Relaxed structures: P6/mmm MgB2(10-11) on I4/mmm Na2HgO2(110)

7 cells of MgB2(10-11) on 3 of Na2HgO2(110), with [11-2-3] along [1-10]; the film is strained by +1.9% and −1.5% in the plane and −0.4% along its normal. The learned potential PET-MAD placed the film on the substrate, for up to three pairs of terminations. DFT then relaxed up to 6 Å on each side of the interface, with the rest of the substrate held and the rest of the film rigid, and the same atoms of each slab alone.

The interface (84 B, 24 Hg, 42 Mg, 48 Na and 48 O atoms), relaxed in r2SCAN+rVV10:
246
Lattice="4.7362 0 0 -2.3681 19.9681 0 0 0 43.2" pbc="T T F"
Hg 2.376 -0.001 6.524
Hg 0.007 6.654 6.524
Hg 2.376 13.311 6.524
O 2.368 1.974 6.585
Na 0 2.398 6.638
Na 2.371 4.255 6.642
O 0.002 4.679 6.588
O 0 8.63 6.585
Na 2.368 9.054 6.638
Na 0.003 10.911 6.642
O 2.37 11.335 6.588
O 2.368 15.286 6.585
Na 0 15.71 6.638
Na 2.371 17.567 6.642
O 0.002 17.991 6.588
Hg 0.003 -0.001 8.99
O -0.001 1.984 8.992
Na 2.368 2.349 8.993
Na 0.001 4.306 8.992
O 2.369 4.67 8.997
Hg 2.371 6.655 8.99
O 2.367 8.64 8.992
Na 0 9.005 8.993
Na 2.369 10.962 8.992
O 0.001 11.326 8.997
Hg 0.003 13.311 8.99
O -0.001 15.296 8.992
Na 2.368 15.661 8.993
Na 0.001 17.618 8.992
O 2.369 17.982 8.997
Hg 2.368 0 11.368
O 2.368 1.995 11.368
Na 0 2.365 11.368
Na 2.368 4.291 11.368
O 0 4.661 11.368
Hg 0 6.656 11.368
O 0 8.651 11.368
Na 2.368 9.021 11.368
Na 0 10.947 11.368
O 2.368 11.317 11.368
Hg 2.368 13.312 11.368
O 2.368 15.307 11.368
Na 0 15.677 11.368
Na 2.368 17.603 11.368
O 0 17.973 11.368
Hg 0 0 13.736
O 0 1.995 13.736
Na 2.368 2.365 13.736
Na 0 4.291 13.736
O 2.368 4.661 13.736
Hg 2.368 6.656 13.736
O 2.368 8.651 13.736
Na 0 9.021 13.736
Na 2.368 10.947 13.736
O 0 11.317 13.736
Hg 0 13.312 13.736
O 0 15.307 13.736
Na 2.368 15.677 13.736
Na 0 17.603 13.736
O 2.368 17.973 13.736
Hg 2.368 0 16.105
O 2.368 1.995 16.105
Na 0 2.365 16.105
Na 2.368 4.291 16.105
O 0 4.661 16.105
Hg 0 6.656 16.105
O 0 8.651 16.105
Na 2.368 9.021 16.105
Na 0 10.947 16.105
O 2.368 11.317 16.105
Hg 2.368 13.312 16.105
O 2.368 15.307 16.105
Na 0 15.677 16.105
Na 2.368 17.603 16.105
O 0 17.973 16.105
Hg 0 0 18.473
O 0 1.995 18.473
Na 2.368 2.365 18.473
Na 0 4.291 18.473
O 2.368 4.661 18.473
Hg 2.368 6.656 18.473
O 2.368 8.651 18.473
Na 0 9.021 18.473
Na 2.368 10.947 18.473
O 0 11.317 18.473
Hg 0 13.312 18.473
O 0 15.307 18.473
Na 2.368 15.677 18.473
Na 0 17.603 18.473
O 2.368 17.973 18.473
Na 0.004 2.349 20.726
Na 2.415 4.343 20.719
Na 2.371 8.984 20.7
Na -0.026 10.998 20.796
Na -0.061 15.559 20.755
Na 2.364 17.594 20.758
Hg 0.067 6.636 20.888
O 2.316 15.283 20.945
Hg 2.394 0.029 20.982
O 2.384 2.064 20.968
O 0.011 8.672 20.969
Hg 2.335 13.222 20.988
O 0.056 4.603 21.148
O 2.346 11.182 21.127
O 0.005 17.959 21.111
Hg 2.459 6.719 22.811
Hg 0.04 0.27 22.997
Na 2.096 2.534 23.231
Na 1.949 15.005 23.183
Na -0.102 8.617 23.307
Na 0.052 17.874 23.403
Na 0.077 5.047 23.549
Na 2.043 11.138 23.488
Hg -0.458 13.19 23.572
O 2.029 4.395 24.755
O 0.099 10.223 24.83
O 3.107 1.609 24.938
O 1.038 7.335 24.852
O 2.76 15.95 24.942
O 1.683 18.705 24.894
B 1.008 4.056 25.739
B -0.042 6.938 25.725
B -0.997 9.819 25.72
B 2.65 12.682 25.739
B 2.015 1.228 25.765
B 1.653 15.572 25.779
B 0.646 18.382 25.831
Mg 2.372 6.148 25.881
Mg 4.414 0.461 25.964
Mg 3.386 3.308 25.971
Mg 1.391 9.021 25.953
Mg 0.334 11.872 26.028
Mg -0.698 14.764 25.994
Mg -1.718 17.612 26.002
B 2.697 11.075 26.342
B 1.628 13.911 26.337
B 0.973 2.479 26.429
B -0.061 5.316 26.36
B 3.685 8.201 26.368
B -0.413 19.601 26.442
B 0.614 16.775 26.46
B 3.649 4.973 27.735
B 2.64 7.831 27.737
B -0.06 2.131 27.773
B 1.637 10.696 27.762
B 0.596 13.554 27.773
B -0.424 16.414 27.796
B -1.434 19.255 27.783
Mg 2.301 1.331 28.207
Mg 1.295 4.185 28.177
Mg 0.277 7.03 28.165
Mg -0.73 9.886 28.174
Mg 2.99 12.75 28.159
Mg 1.949 15.602 28.212
Mg 0.943 18.455 28.221
B 4.633 0.53 28.527
B 3.626 3.378 28.508
B 2.611 6.231 28.483
B 1.611 9.089 28.48
B 0.605 11.946 28.497
B -0.434 14.791 28.51
B -1.459 17.644 28.532
B 3.645 0.185 29.908
B 2.636 3.035 29.9
B 1.619 5.885 29.889
B 0.604 8.738 29.895
B -0.411 11.595 29.901
B -1.433 14.444 29.907
B 2.287 17.301 29.911
Mg 0.25 2.232 30.272
Mg 3.971 5.08 30.258
Mg 2.957 7.931 30.255
Mg 1.947 10.788 30.257
Mg 0.928 13.636 30.266
Mg -0.094 16.49 30.277
Mg -1.106 19.343 30.278
B 2.618 1.422 30.639
B 1.603 4.274 30.639
B 0.588 7.127 30.639
B -0.427 9.98 30.639
B -1.442 12.832 30.639
B 2.279 15.685 30.639
B 1.265 18.537 30.639
B 1.588 1.075 32.043
B 0.573 3.927 32.043
B -0.442 6.78 32.043
B 3.28 9.632 32.043
B 2.265 12.485 32.043
B 1.25 15.338 32.043
B 0.235 18.19 32.043
Mg 3.958 0.274 32.367
Mg 2.943 3.127 32.367
Mg 1.928 5.979 32.367
Mg 0.913 8.832 32.367
Mg -0.102 11.684 32.367
Mg -1.117 14.537 32.367
Mg 2.604 17.39 32.367
B 0.558 2.319 32.732
B -0.457 5.172 32.732
B 3.264 8.024 32.732
B 2.249 10.877 32.732
B 1.234 13.729 32.732
B 0.22 16.582 32.732
B -0.795 19.435 32.732
B 4.269 1.966 34.153
B 3.254 4.819 34.153
B 2.239 7.672 34.153
B 1.224 10.524 34.153
B 0.21 13.377 34.153
B -0.805 16.229 34.153
B -1.82 19.082 34.153
Mg 1.91 1.176 34.399
Mg 0.895 4.028 34.399
Mg -0.12 6.881 34.399
Mg -1.135 9.733 34.399
Mg 2.587 12.586 34.399
Mg 1.572 15.438 34.399
Mg 0.557 18.291 34.399
B 4.327 0.383 34.831
B 3.312 3.235 34.831
B 2.297 6.088 34.831
B 1.282 8.94 34.831
B 0.268 11.793 34.831
B -0.747 14.646 34.831
B -1.762 17.498 34.831
B 3.281 0.031 36.387
B 2.266 2.884 36.387
B 1.251 5.736 36.387
B 0.236 8.589 36.387
B -0.779 11.441 36.387
B 2.942 14.294 36.387
B 1.927 17.146 36.387
Mg -0.09 2.092 36.603
Mg 3.631 4.944 36.603
Mg 2.616 7.797 36.603
Mg 1.601 10.65 36.603
Mg 0.586 13.502 36.603
Mg -0.429 16.355 36.603
Mg -1.444 19.207 36.603
B 2.343 1.305 36.741
B 1.328 4.158 36.741
B 0.313 7.01 36.741
B -0.702 9.863 36.741
B 3.019 12.716 36.741
B 2.005 15.568 36.741
B 0.99 18.421 36.741

The strained slab of P6/mmm MgB2(10-11) alone (84 B and 42 Mg atoms), relaxed in r2SCAN+rVV10:
126
Lattice="4.7362 0 0 -2.3681 19.9681 0 0 0 24" pbc="T T F"
B 1.778 1.169 6.519
B 0.764 4.021 6.519
B -0.251 6.873 6.519
B 3.47 9.726 6.519
B 2.455 12.579 6.519
B 1.44 15.431 6.519
B 0.425 18.284 6.519
Mg 4.22 0.383 6.697
Mg 3.205 3.236 6.697
Mg 2.19 6.088 6.697
Mg 1.175 8.941 6.697
Mg 0.16 11.793 6.697
Mg -0.855 14.646 6.697
Mg -1.87 17.499 6.697
B 0.865 2.451 6.867
B -0.15 5.303 6.867
B 3.572 8.156 6.867
B 2.557 11.009 6.867
B 1.542 13.861 6.867
B 0.527 16.714 6.867
B -0.488 19.567 6.867
B -0.168 2.098 8.491
B 3.554 4.95 8.491
B 2.539 7.803 8.491
B 1.524 10.655 8.491
B 0.509 13.508 8.491
B -0.506 16.361 8.491
B -1.521 19.213 8.491
Mg 2.258 1.305 8.891
Mg 1.243 4.158 8.891
Mg 0.228 7.01 8.891
Mg -0.787 9.863 8.891
Mg 2.934 12.715 8.891
Mg 1.919 15.568 8.891
Mg 0.904 18.421 8.891
B 4.638 0.514 9.139
B 3.623 3.367 9.139
B 2.608 6.22 9.139
B 1.594 9.072 9.139
B 0.579 11.925 9.139
B -0.436 14.778 9.139
B -1.451 17.63 9.139
B 3.607 0.158 10.592
B 2.592 3.011 10.592
B 1.577 5.863 10.592
B 0.562 8.716 10.592
B -0.453 11.569 10.592
B -1.467 14.421 10.592
B 2.254 17.274 10.592
Mg 0.223 2.208 10.95
Mg 3.944 5.061 10.95
Mg 2.929 7.914 10.95
Mg 1.914 10.766 10.95
Mg 0.9 13.619 10.95
Mg -0.115 16.471 10.95
Mg -1.13 19.324 10.95
B 2.591 1.405 11.299
B 1.576 4.258 11.299
B 0.561 7.11 11.299
B -0.454 9.963 11.299
B -1.469 12.816 11.299
B 2.253 15.668 11.299
B 1.238 18.521 11.299
B 1.561 1.058 12.704
B 0.546 3.91 12.704
B -0.469 6.763 12.704
B 3.253 9.616 12.704
B 2.238 12.468 12.704
B 1.223 15.321 12.704
B 0.208 18.173 12.704
Mg 3.931 0.257 13.028
Mg 2.916 3.11 13.028
Mg 1.901 5.963 13.028
Mg 0.886 8.815 13.028
Mg -0.129 11.668 13.028
Mg -1.144 14.52 13.028
Mg 2.578 17.373 13.028
B 0.531 2.303 13.393
B -0.484 5.155 13.393
B 3.237 8.008 13.393
B 2.223 10.86 13.393
B 1.208 13.713 13.393
B 0.193 16.565 13.393
B -0.822 19.418 13.393
B 4.242 1.95 14.814
B 3.227 4.802 14.814
B 2.212 7.655 14.814
B 1.198 10.508 14.814
B 0.183 13.36 14.814
B -0.832 16.213 14.814
B -1.847 19.065 14.814
Mg 1.883 1.159 15.059
Mg 0.868 4.012 15.059
Mg -0.147 6.864 15.059
Mg 3.575 9.717 15.059
Mg 2.56 12.569 15.059
Mg 1.545 15.422 15.059
Mg 0.53 18.274 15.059
B 4.3 0.366 15.492
B 3.285 3.219 15.492
B 2.271 6.071 15.492
B 1.256 8.924 15.492
B 0.241 11.776 15.492
B -0.774 14.629 15.492
B -1.789 17.482 15.492
B 3.254 0.014 17.048
B 2.239 2.867 17.048
B 1.224 5.72 17.048
B 0.209 8.572 17.048
B -0.806 11.425 17.048
B 2.916 14.277 17.048
B 1.901 17.13 17.048
Mg -0.117 2.075 17.264
Mg 3.604 4.928 17.264
Mg 2.589 7.781 17.264
Mg 1.574 10.633 17.264
Mg 0.559 13.486 17.264
Mg -0.455 16.338 17.264
Mg -1.47 19.191 17.264
B 2.316 1.289 17.402
B 1.301 4.141 17.402
B 0.286 6.994 17.402
B -0.729 9.846 17.402
B 2.993 12.699 17.402
B 1.978 15.552 17.402
B 0.963 18.404 17.402
